Relaxed structures: P41212 SiO2(100) on P42/nmc ZrO2(100)

1 cell of SiO2(100) on 2 of ZrO2(100), with [010] along [001]; the film is strained by +5.0% and +4.9% in the plane and −0.5% along its normal. The learned potential PET-MAD placed the film on the substrate, for up to three pairs of terminations. DFT then relaxed up to 6 Å on each side of the interface, with the rest of the substrate held and the rest of the film rigid, and the same atoms of each slab alone.

The interface (76 O, 16 Si and 22 Zr atoms), relaxed in r2SCAN+rVV10:
114
Lattice="0 5.2012 0 -7.1917 0 0 0 0 53.76" pbc="T T F"
O -5.395 0.977 7.396
O -1.799 0.977 7.396
O -5.395 3.428 7.451
O -1.799 3.428 7.451
Zr -3.596 2.107 7.736
Zr 0 2.107 7.736
Zr -5.393 4.759 9.001
Zr -1.797 4.759 9.001
O -7.19 0.749 9.255
O -3.594 0.749 9.255
O -3.597 3.389 9.288
O -0.001 3.389 9.288
O -5.396 4.185 11.065
O -1.8 4.185 11.065
O -5.393 1.598 11.219
O -1.797 1.598 11.219
Zr -7.189 2.546 11.223
Zr -3.593 2.546 11.223
Zr -5.394 0 12.907
Zr -1.798 0 12.907
O -3.596 1.041 12.907
O 0 1.041 12.907
O -3.596 3.642 12.907
O 0 3.642 12.907
O -5.394 1.559 14.705
O -1.798 1.559 14.705
Zr -3.596 2.601 14.705
Zr 0 2.601 14.705
O -5.394 4.16 14.705
O -1.798 4.16 14.705
Zr -5.394 0 16.503
Zr -1.798 0 16.503
O -3.596 1.041 16.503
O 0 1.041 16.503
O -3.596 3.642 16.503
O 0 3.642 16.503
O -5.394 1.559 18.301
O -1.798 1.559 18.301
Zr -3.596 2.601 18.301
Zr 0 2.601 18.301
O -5.394 4.16 18.301
O -1.798 4.16 18.301
Zr -5.394 0 20.099
Zr -1.798 0 20.099
O -3.596 1.041 20.099
O 0 1.041 20.099
O -3.596 3.642 20.099
O 0 3.642 20.099
O -1.789 1.675 21.651
O -5.399 4.107 21.816
Zr -3.576 2.577 21.878
Zr -0.018 2.621 21.91
O -5.416 1.501 21.969
O -1.777 4.162 22.002
O -3.465 0.992 23.526
Zr -5.411 0.045 23.566
O -0.184 0.981 23.61
O -3.823 3.629 23.792
O -6.881 3.617 23.871
Zr -1.838 4.913 23.945
O -5.39 1.317 25.23
Zr -0.188 2.16 25.435
Zr -3.539 2.302 25.368
O -1.768 3.505 25.362
O -1.924 1.014 25.608
O -4.281 3.576 26.718
O -7.051 2.049 27.355
O -5.15 0.396 28.221
Si -4.463 4.12 28.236
Si -6.122 1.647 28.612
O -5.311 2.987 29.03
O -3.031 4.231 28.986
O -6.994 1.194 29.882
Si -2.592 4.222 30.549
O -1.466 3.081 30.773
O -2.063 0.492 30.937
Si -0.889 1.588 31.004
O -3.894 3.95 31.458
O -0.206 1.505 32.456
Si -4.398 3.85 32.988
O -4.998 2.353 33.177
O -5.551 4.956 33.267
Si -6.158 1.251 33.45
O -3.11 4.079 33.941
O -6.714 1.414 34.957
Si -2.563 4.24 35.451
O -1.968 0.538 35.638
O -1.41 3.136 35.73
Si -0.809 1.64 35.915
O -3.851 4.013 36.404
O -0.254 1.478 37.422
Si -4.398 3.85 37.914
O -4.998 2.353 38.104
O -5.551 4.956 38.194
Si -6.158 1.251 38.377
O -3.11 4.079 38.868
O -6.714 1.414 39.884
Si -2.563 4.24 40.378
O -1.968 0.538 40.565
O -1.41 3.136 40.657
Si -0.809 1.64 40.842
O -3.851 4.013 41.331
O -0.287 1.518 42.381
Si -4.386 3.927 42.848
O -5.53 5.052 43.05
O -5.055 2.466 43.07
Si -6.139 1.309 43.281
O -3.109 4.167 43.787
O -6.751 1.368 44.814
Si -1.048 1.639 45.259
Si -2.81 4.173 45.413
O -1.455 3.128 45.454
O -1.993 0.455 45.589
O -3.954 3.875 46.367

The strained slab of P41212 SiO2(100) alone (32 O and 16 Si atoms), relaxed in r2SCAN+rVV10:
48
Lattice="0 5.2012 0 -7.1917 0 0 0 0 32" pbc="T T F"
O -0.438 1.599 6.639
O -5.574 5.066 7.308
O -5.087 2.389 7.42
Si -6.417 1.324 7.512
Si -4.647 3.865 7.598
O -3.174 4.109 8.098
O -6.649 1.318 9.154
Si -2.538 4.156 9.614
O -1.466 2.987 9.824
O -1.889 0.395 9.851
Si -0.768 1.541 10.054
O -3.863 3.97 10.539
O -0.252 1.478 11.586
Si -4.397 3.851 12.067
O -4.998 2.354 12.257
O -5.55 4.957 12.347
Si -6.157 1.252 12.53
O -3.11 4.079 13.021
O -6.714 1.414 14.037
Si -2.563 4.241 14.531
O -1.968 0.538 14.718
O -1.41 3.136 14.81
Si -0.809 1.641 14.995
O -3.851 4.013 15.484
O -0.254 1.478 16.502
Si -4.397 3.851 16.994
O -4.998 2.354 17.183
O -5.55 4.957 17.274
Si -6.157 1.252 17.457
O -3.11 4.079 17.947
O -6.714 1.414 18.963
Si -2.563 4.241 19.458
O -1.968 0.538 19.645
O -1.41 3.136 19.737
Si -0.809 1.641 19.921
O -3.851 4.013 20.41
O -0.286 1.518 21.461
Si -4.385 3.928 21.928
O -5.055 2.466 22.15
O -5.53 5.053 22.129
Si -6.139 1.31 22.361
O -3.108 4.167 22.867
O -6.751 1.369 23.894
Si -1.048 1.639 24.339
O -1.455 3.128 24.534
Si -2.81 4.173 24.493
O -1.993 0.455 24.669
O -3.954 3.876 25.446
